Relaxed crystal structures

TbPo (Fm-3m), relaxed in r2SCAN+rVV10:
{"group": "Fm-3m", "cell": {"a": 6.304}, "sites": [["Tb", "4a", 0, 0, 0], ["Po", "4b", 0.5, 0.5, 0.5]]}

Tb32ZnPo31 (Pm-3m), relaxed in r2SCAN+rVV10:
{"group": "Pm-3m", "cell": {"a": 12.601}, "sites": [["Tb", "6e", 0.2222, 0, 0], ["Tb", "6f", 0.2473, 0.5, 0.5], ["Tb", "8g", 0.2498, 0.2498, 0.2498], ["Tb", "12h", 0.2513, 0.5, 0], ["Zn", "1a", 0, 0, 0], ["Po", "1b", 0.5, 0.5, 0.5], ["Po", "3c", 0, 0.5, 0.5], ["Po", "3d", 0.5, 0, 0], ["Po", "12i", 0, 0.2503, 0.2503], ["Po", "12j", 0.5, 0.25, 0.25]]}

Tb32CdPo31 (Pm-3m), relaxed in r2SCAN+rVV10:
{"group": "Pm-3m", "cell": {"a": 12.601}, "sites": [["Tb", "6e", 0.234, 0, 0], ["Tb", "6f", 0.2486, 0.5, 0.5], ["Tb", "8g", 0.2502, 0.2502, 0.2502], ["Tb", "12h", 0.2506, 0.5, 0], ["Cd", "1a", 0, 0, 0], ["Po", "1b", 0.5, 0.5, 0.5], ["Po", "3c", 0, 0.5, 0.5], ["Po", "3d", 0.5, 0, 0], ["Po", "12i", 0, 0.2505, 0.2505], ["Po", "12j", 0.5, 0.25, 0.25]]}

Tb32CuPo31 (Pm-3m), relaxed in r2SCAN+rVV10:
{"group": "Pm-3m", "cell": {"a": 12.601}, "sites": [["Tb", "6e", 0.2155, 0, 0], ["Tb", "6f", 0.2472, 0.5, 0.5], ["Tb", "8g", 0.2489, 0.2489, 0.2489], ["Tb", "12h", 0.252, 0.5, 0], ["Cu", "1a", 0, 0, 0], ["Po", "1b", 0.5, 0.5, 0.5], ["Po", "3c", 0, 0.5, 0.5], ["Po", "3d", 0.5, 0, 0], ["Po", "12i", 0, 0.2506, 0.2506], ["Po", "12j", 0.5, 0.2501, 0.2501]]}

Tb32BePo31 (Pm-3m), relaxed in r2SCAN+rVV10:
{"group": "Pm-3m", "cell": {"a": 12.597}, "sites": [["Tb", "6e", 0.2131, 0, 0], ["Tb", "6f", 0.2465, 0.5, 0.5], ["Tb", "8g", 0.2498, 0.2498, 0.2498], ["Tb", "12h", 0.2507, 0.5, 0], ["Be", "1a", 0, 0, 0], ["Po", "1b", 0.5, 0.5, 0.5], ["Po", "3c", 0, 0.5, 0.5], ["Po", "3d", 0.5, 0, 0], ["Po", "12i", 0, 0.2502, 0.2502], ["Po", "12j", 0.5, 0.2501, 0.2501]]}

Tb32MgPo31 (Pm-3m), relaxed in r2SCAN+rVV10:
{"group": "Pm-3m", "cell": {"a": 12.61}, "sites": [["Tb", "6e", 0.2357, 0, 0], ["Tb", "6f", 0.2487, 0.5, 0.5], ["Tb", "8g", 0.2507, 0.2507, 0.2507], ["Tb", "12h", 0.2494, 0.5, 0], ["Mg", "1a", 0, 0, 0], ["Po", "1b", 0.5, 0.5, 0.5], ["Po", "3c", 0, 0.5, 0.5], ["Po", "3d", 0.5, 0, 0], ["Po", "12i", 0, 0.2507, 0.2507], ["Po", "12j", 0.5, 0.25, 0.25]]}

Tb32GaPo31 (Pm-3m), relaxed in r2SCAN+rVV10:
{"group": "Pm-3m", "cell": {"a": 12.601}, "sites": [["Tb", "6e", 0.2242, 0, 0], ["Tb", "6f", 0.2471, 0.5, 0.5], ["Tb", "8g", 0.2504, 0.2504, 0.2504], ["Tb", "12h", 0.2512, 0.5, 0], ["Ga", "1a", 0, 0, 0], ["Po", "1b", 0.5, 0.5, 0.5], ["Po", "3c", 0, 0.5, 0.5], ["Po", "3d", 0.5, 0, 0], ["Po", "12i", 0, 0.2499, 0.2499], ["Po", "12j", 0.5, 0.2499, 0.2499]]}

Tb32AgPo31 (Pm-3m), relaxed in r2SCAN+rVV10:
{"group": "Pm-3m", "cell": {"a": 12.607}, "sites": [["Tb", "6e", 0.2265, 0, 0], ["Tb", "6f", 0.2481, 0.5, 0.5], ["Tb", "8g", 0.2491, 0.2491, 0.2491], ["Tb", "12h", 0.252, 0.5, 0], ["Ag", "1a", 0, 0, 0], ["Po", "1b", 0.5, 0.5, 0.5], ["Po", "3c", 0, 0.5, 0.5], ["Po", "3d", 0.5, 0, 0], ["Po", "12i", 0, 0.2507, 0.2507], ["Po", "12j", 0.5, 0.2501, 0.2501]]}
